Relaxed structures: P63/mmc Ta2GaC(0001) on P63mc CdS(0001)A

7 cells of Ta2GaC(0001) on 4 of CdS(0001)A, with [41-50] along [11-20]; the film is strained by +1.3% and +1.3% in the plane and −1.2% along its normal. The learned potential PET-MAD placed the film on the substrate, for up to three pairs of terminations. DFT then relaxed up to 6 Å on each side of the interface, with the rest of the substrate held and the rest of the film rigid, and the same atoms of each slab alone.

The interface (14 C, 28 Cd, 14 Ga, 28 S and 28 Ta atoms), relaxed in r2SCAN+rVV10:
112
Lattice="8.2985 0 0 -4.1492 7.1867 0 0 0 50.4" pbc="T T F"
Cd -0.062 2.398 7.108
S 4.138 4.802 8.039
S 1.906 1.29 8.405
S 6.316 1.287 8.403
S -0.014 4.655 8.405
Cd 4.098 2.542 9.064
Cd 2.188 5.937 9.063
Cd -2.219 5.955 9.08
Cd -0.033 2.427 9.809
S 4.149 2.393 11.673
S -2.072 5.99 11.684
S 2.072 5.99 11.677
S 0.002 2.389 12.182
Cd 2.075 1.198 12.599
Cd 6.224 1.198 12.599
Cd 0 4.791 12.599
Cd 4.149 4.791 12.599
S 2.075 1.198 15.14
S 6.224 1.198 15.14
S 0 4.791 15.14
S 4.149 4.791 15.14
Cd 0 2.396 15.98
Cd 4.149 2.396 15.98
Cd -2.075 5.989 15.98
Cd 2.075 5.989 15.98
S 0 2.396 18.52
S 4.149 2.396 18.52
S -2.075 5.989 18.52
S 2.075 5.989 18.52
Cd 2.075 1.198 19.36
Cd 6.224 1.198 19.36
Cd 0 4.791 19.36
Cd 4.149 4.791 19.36
S 2.075 1.198 21.901
S 6.224 1.198 21.901
S 0 4.791 21.901
S 4.149 4.791 21.901
Cd 0 2.396 22.741
Cd 4.149 2.396 22.741
Cd -2.075 5.989 22.741
Cd 2.075 5.989 22.741
S -0.166 2.344 25.244
S 4.224 2.322 25.319
S -2.05 5.925 25.252
S 2.085 6.219 25.347
Cd 0.143 4.739 25.505
Cd 4.054 4.765 25.539
Cd 2.03 1.246 25.817
Cd 6.162 1.42 27.017
S 1.274 0.683 28.122
Cd 7.143 1.196 29.565
Cd 2.209 2.181 29.847
Cd -2.614 6.08 29.822
S -0.417 4.057 30.319
S 2.721 5.157 30.31
S 4.346 0.101 30.38
Ta 0.839 5.495 32.009
Ta 5.504 1.411 32.145
Ta 0.178 2.41 32.114
Ta 3.798 6.532 32.113
Ta 2.62 0.387 32.183
Ta 3.238 3.514 32.159
Ta -2.1 4.412 32.153
C 0.824 0.714 33.332
C 3.794 1.751 33.348
C 1.433 3.77 33.273
C 4.405 4.858 33.329
C -0.956 5.834 33.292
C 2.022 6.894 33.274
C -1.527 2.759 33.355
Ta 4.416 0.006 34.502
Ta 7.363 1.059 34.516
Ta 2.018 2.085 34.514
Ta 4.989 3.119 34.525
Ta -0.315 4.166 34.5
Ta 2.594 5.173 34.5
Ta -2.722 6.188 34.522
Ga 2.611 0.371 36.656
Ga 5.574 1.397 36.656
Ga 0.24 2.424 36.656
Ga 3.204 3.451 36.656
Ga -2.131 4.478 36.656
Ga 0.833 5.504 36.656
Ga 3.796 6.531 36.656
Ta 4.386 0.028 38.789
Ta 7.35 1.055 38.789
Ta 2.015 2.082 38.789
Ta 4.979 3.108 38.789
Ta -0.356 4.135 38.789
Ta 2.608 5.162 38.789
Ta -2.727 6.188 38.789
C 0.832 0.714 40.024
C 3.796 1.741 40.024
C -1.538 2.768 40.024
C 1.425 3.794 40.024
C 4.389 4.821 40.024
C -0.946 5.848 40.024
C 2.018 6.874 40.024
Ta 2.61 0.372 41.241
Ta 5.574 1.399 41.241
Ta 0.239 2.425 41.241
Ta 3.203 3.452 41.241
Ta -2.132 4.479 41.241
Ta 0.832 5.505 41.241
Ta 3.796 6.532 41.241
Ga 4.396 0.032 43.345
Ga 7.36 1.058 43.345
Ga 2.025 2.085 43.345
Ga 4.989 3.112 43.345
Ga -0.346 4.138 43.345
Ga 2.618 5.165 43.345
Ga -2.717 6.192 43.345

The strained slab of P63/mmc Ta2GaC(0001) alone (14 C, 14 Ga and 28 Ta atoms), relaxed in r2SCAN+rVV10:
56
Lattice="8.2985 0 0 -4.1492 7.1867 0 0 0 25.6" pbc="T T F"
Ta 2.618 0.378 7.214
Ta 5.582 1.405 7.214
Ta 0.247 2.432 7.214
Ta 3.21 3.458 7.214
Ta -2.124 4.485 7.214
Ta 0.839 5.511 7.214
Ta 3.803 6.538 7.214
C 0.85 0.716 8.366
C 3.813 1.743 8.366
C -1.522 2.769 8.366
C 1.442 3.796 8.366
C 4.406 4.823 8.366
C -0.929 5.849 8.366
C 2.035 6.876 8.366
Ta 4.417 0.024 9.6
Ta 7.381 1.051 9.6
Ta 2.046 2.078 9.6
Ta 5.01 3.104 9.6
Ta -0.325 4.131 9.6
Ta 2.639 5.158 9.6
Ta -2.696 6.184 9.6
Ga 2.625 0.374 11.74
Ga 5.589 1.401 11.74
Ga 0.254 2.427 11.74
Ga 3.218 3.454 11.74
Ga -2.117 4.481 11.74
Ga 0.847 5.507 11.74
Ga 3.811 6.534 11.74
Ta 4.4 0.032 13.873
Ta 7.364 1.058 13.873
Ta 2.029 2.085 13.873
Ta 4.993 3.112 13.873
Ta -0.342 4.138 13.873
Ta 2.622 5.165 13.873
Ta -2.713 6.192 13.873
C 0.847 0.718 15.108
C 3.81 1.744 15.108
C -1.524 2.771 15.108
C 1.439 3.797 15.108
C 4.403 4.824 15.108
C -0.932 5.851 15.108
C 2.032 6.877 15.108
Ta 2.624 0.375 16.325
Ta 5.588 1.402 16.325
Ta 0.253 2.429 16.325
Ta 3.217 3.455 16.325
Ta -2.118 4.482 16.325
Ta 0.846 5.509 16.325
Ta 3.81 6.535 16.325
Ga 4.41 0.035 18.429
Ga 7.374 1.062 18.429
Ga 2.039 2.088 18.429
Ga 5.003 3.115 18.429
Ga -0.332 4.142 18.429
Ga 2.632 5.168 18.429
Ga -2.703 6.195 18.429

The interface (14 C, 28 Cd, 14 Ga, 28 S and 28 Ta atoms), relaxed in r2SCAN+rVV10:
112
Lattice="8.2985 0 0 -4.1492 7.1867 0 0 0 50.4" pbc="T T F"
S 2.058 1.144 7.48
S -0.062 4.819 7.482
S 4.183 4.824 7.484
Cd -2.087 5.992 8.441
Cd 0.375 2.621 8.464
Cd 3.745 2.622 8.46
Cd 2.059 5.546 8.46
S -0.014 2.397 10.954
S 4.146 2.396 10.952
S -2.083 5.993 11.005
S 2.067 5.999 10.951
Cd 2.066 1.191 11.787
Cd 6.214 1.201 11.787
Cd -0.017 4.802 11.787
Cd 4.15 4.799 11.786
S 2.075 1.198 14.328
S 6.224 1.198 14.328
S 0 4.791 14.328
S 4.149 4.791 14.328
Cd 0 2.396 15.168
Cd 4.149 2.396 15.168
Cd -2.075 5.989 15.168
Cd 2.075 5.989 15.168
S 0 2.396 17.709
S 4.149 2.396 17.709
S -2.075 5.989 17.709
S 2.075 5.989 17.709
Cd 2.075 1.198 18.548
Cd 6.224 1.198 18.548
Cd 0 4.791 18.548
Cd 4.149 4.791 18.548
S 2.075 1.198 21.089
S 6.224 1.198 21.089
S 0 4.791 21.089
S 4.149 4.791 21.089
Cd 0 2.396 21.929
Cd 4.149 2.396 21.929
Cd -2.075 5.989 21.929
Cd 2.075 5.989 21.929
S 0 2.396 24.469
S 4.149 2.396 24.469
S -2.075 5.989 24.469
S 2.075 5.989 24.469
Cd 2.105 1.18 25.244
Cd 6.182 1.171 25.29
Cd 0.007 4.848 25.306
Cd 4.138 4.789 25.407
S 6.114 0.988 27.8
S 2.01 1.176 27.784
S 0.046 4.995 27.834
Cd -0.117 2.472 27.9
S 4.246 4.63 27.951
Cd 4.022 2.197 29.011
Cd 2.254 5.814 29.042
Cd -2.153 6.124 29.036
S -1.559 3.193 30.069
Ta 2.552 0.728 31.646
Ta 5.534 1.746 31.675
Ta 0.188 2.768 31.717
Ta 3.119 3.842 31.663
Ta -2.168 4.872 31.731
Ta 0.837 5.877 31.702
Ta 3.779 6.853 31.688
C 4.916 3.458 32.83
C 4.304 0.369 32.851
C 7.302 1.409 32.856
C 2.007 2.446 32.864
C -0.397 4.502 32.864
C 2.552 5.534 32.888
C -2.789 6.592 32.899
Ta 6.094 0.061 34.079
Ta 0.773 1.092 34.08
Ta 3.749 2.101 34.066
Ta -1.615 3.128 34.09
Ta 1.369 4.147 34.083
Ta 4.32 5.186 34.084
Ta -1.02 6.216 34.087
Ga 2.556 0.734 36.219
Ga 5.52 1.761 36.219
Ga 0.185 2.788 36.219
Ga 3.149 3.814 36.219
Ga -2.186 4.841 36.219
Ga 0.778 5.868 36.219
Ga 3.742 6.894 36.219
Ta 6.111 0.053 38.352
Ta 0.777 1.079 38.352
Ta 3.74 2.106 38.352
Ta -1.595 3.133 38.352
Ta 1.369 4.159 38.352
Ta 4.333 5.186 38.352
Ta -1.002 6.213 38.352
C 4.336 0.393 39.587
C 7.3 1.42 39.587
C 1.965 2.446 39.587
C 4.928 3.473 39.587
C -0.406 4.5 39.587
C 2.558 5.526 39.587
C -2.777 6.553 39.587
Ta 2.557 0.736 40.804
Ta 5.521 1.762 40.804
Ta 0.186 2.789 40.804
Ta 3.15 3.816 40.804
Ta -2.185 4.842 40.804
Ta 0.779 5.869 40.804
Ta 3.743 6.896 40.804
Ga 6.119 0.045 42.908
Ga 0.784 1.072 42.908
Ga 3.748 2.099 42.908
Ga -1.587 3.125 42.908
Ga 1.377 4.152 42.908
Ga 4.341 5.179 42.908
Ga -0.994 6.205 42.908

The interface (14 C, 28 Cd, 14 Ga, 28 S and 28 Ta atoms), relaxed in r2SCAN+rVV10:
112
Lattice="8.2985 0 0 -4.1492 7.1867 0 0 0 50.4" pbc="T T F"
S 2.058 1.144 7.566
S -0.062 4.819 7.569
S 4.183 4.824 7.57
Cd 3.745 2.622 8.546
Cd 2.059 5.546 8.546
Cd -2.087 5.992 8.527
Cd 0.375 2.621 8.551
S -0.014 2.397 11.041
S 4.146 2.396 11.038
S 2.067 5.999 11.037
S -2.083 5.993 11.092
Cd 2.066 1.191 11.874
Cd 6.214 1.201 11.873
Cd -0.017 4.802 11.873
Cd 4.15 4.799 11.873
S 2.075 1.198 14.415
S 6.224 1.198 14.415
S 0 4.791 14.415
S 4.149 4.791 14.415
Cd 0 2.396 15.254
Cd 4.149 2.396 15.254
Cd -2.075 5.989 15.254
Cd 2.075 5.989 15.254
S 0 2.396 17.795
S 4.149 2.396 17.795
S -2.075 5.989 17.795
S 2.075 5.989 17.795
Cd 2.075 1.198 18.634
Cd 6.224 1.198 18.634
Cd 0 4.791 18.634
Cd 4.149 4.791 18.634
S 2.075 1.198 21.175
S 6.224 1.198 21.175
S 0 4.791 21.175
S 4.149 4.791 21.175
Cd 0 2.396 22.015
Cd 4.149 2.396 22.015
Cd -2.075 5.989 22.015
Cd 2.075 5.989 22.015
S 0 2.396 24.556
S 4.149 2.396 24.556
S -2.075 5.989 24.556
S 2.075 5.989 24.556
Cd 2.1 1.185 25.393
Cd 6.196 1.183 25.389
Cd -0.003 4.823 25.391
Cd 4.147 4.793 25.384
S 6.182 1.089 27.929
S 2.197 1.21 27.936
S 4.139 4.797 27.887
S -0.08 4.879 27.933
Cd 0.007 2.391 28.152
Cd 4.24 2.474 28.972
Cd 2.087 5.88 28.988
Cd -2.185 6.02 28.99
S -0.028 2.379 30.888
Ga 4.804 3.036 31.518
Ga 2.249 5.055 31.528
Ga -3.024 6.284 31.525
Ga 6.843 0.587 31.559
Ga 2.243 1.992 31.598
Ga -0.842 4.552 31.558
Ga 0 7.176 31.565
Ta -0.039 2.391 33.649
Ta 2.938 3.446 33.742
Ta -2.443 4.434 33.73
Ta 2.348 0.344 33.763
Ta 5.307 1.335 33.759
Ta 0.52 5.466 33.766
Ta 3.534 6.479 33.752
C 0.557 0.694 34.925
C 6.518 2.717 34.912
C 1.143 3.73 34.923
C 3.534 1.707 34.951
C 4.121 4.777 34.983
C -1.224 5.793 34.96
C 1.759 6.825 34.964
Ta 7.108 1.014 36.156
Ta 1.757 2.04 36.155
Ta 4.744 3.055 36.163
Ta -0.609 4.077 36.154
Ta 2.35 5.108 36.161
Ta -2.978 6.143 36.169
Ta -0.019 7.163 36.184
Ga 2.348 0.327 38.283
Ga 5.311 1.354 38.283
Ga -0.023 2.38 38.283
Ga 2.941 3.407 38.283
Ga -2.394 4.434 38.283
Ga 0.57 5.46 38.283
Ga 3.533 6.487 38.283
Ta 7.087 1.016 40.397
Ta 1.752 2.043 40.397
Ta 4.716 3.07 40.397
Ta -0.619 4.096 40.397
Ta 2.345 5.123 40.397
Ta -2.99 6.15 40.397
Ta -0.026 7.176 40.397
C 0.568 0.674 41.6
C 3.532 1.701 41.6
C 6.495 2.727 41.6
C 1.161 3.754 41.6
C 4.125 4.781 41.6
C -1.21 5.807 41.6
C 1.754 6.834 41.6
Ta 2.346 0.332 42.849
Ta 5.31 1.359 42.849
Ta -0.025 2.386 42.849
Ta 2.939 3.412 42.849
Ta -2.396 4.439 42.849
Ta 0.568 5.466 42.849
Ta 3.531 6.492 42.849

The strained slab of P63/mmc Ta2GaC(0001) alone (14 C, 14 Ga and 28 Ta atoms), relaxed in r2SCAN+rVV10:
56
Lattice="8.2985 0 0 -4.1492 7.1867 0 0 0 25.6" pbc="T T F"
Ga 7.138 0.993 7.144
Ga 1.803 2.02 7.144
Ga 4.767 3.047 7.144
Ga -0.568 4.073 7.144
Ga 2.396 5.1 7.144
Ga -2.939 6.127 7.144
Ga 0.025 7.153 7.144
Ta 2.303 0.339 9.328
Ta 5.267 1.365 9.328
Ta -0.068 2.392 9.328
Ta 2.896 3.419 9.328
Ta -2.439 4.446 9.328
Ta 0.525 5.472 9.328
Ta 3.489 6.499 9.328
C 0.549 0.67 10.535
C 3.513 1.696 10.535
C 6.477 2.723 10.535
C 1.142 3.75 10.535
C 4.106 4.776 10.535
C -1.229 5.803 10.535
C 1.734 6.83 10.535
Ta 7.09 1.004 11.749
Ta 1.755 2.03 11.749
Ta 4.719 3.057 11.749
Ta -0.616 4.083 11.749
Ta 2.348 5.11 11.749
Ta -2.987 6.137 11.749
Ta -0.023 7.163 11.749
Ga 2.34 0.324 13.862
Ga 5.303 1.35 13.862
Ga -0.031 2.377 13.862
Ga 2.932 3.404 13.862
Ga -2.402 4.43 13.862
Ga 0.561 5.457 13.862
Ga 3.525 6.484 13.862
Ta 7.079 1.013 15.976
Ta 1.744 2.04 15.976
Ta 4.708 3.067 15.976
Ta -0.627 4.093 15.976
Ta 2.337 5.12 15.976
Ta -2.998 6.147 15.976
Ta -0.034 7.173 15.976
C 0.56 0.671 17.179
C 3.524 1.697 17.179
C 6.487 2.724 17.179
C 1.153 3.751 17.179
C 4.117 4.777 17.179
C -1.218 5.804 17.179
C 1.746 6.831 17.179
Ta 2.338 0.329 18.428
Ta 5.301 1.356 18.428
Ta -0.033 2.382 18.428
Ta 2.931 3.409 18.428
Ta -2.404 4.436 18.428
Ta 0.56 5.462 18.428
Ta 3.523 6.489 18.428
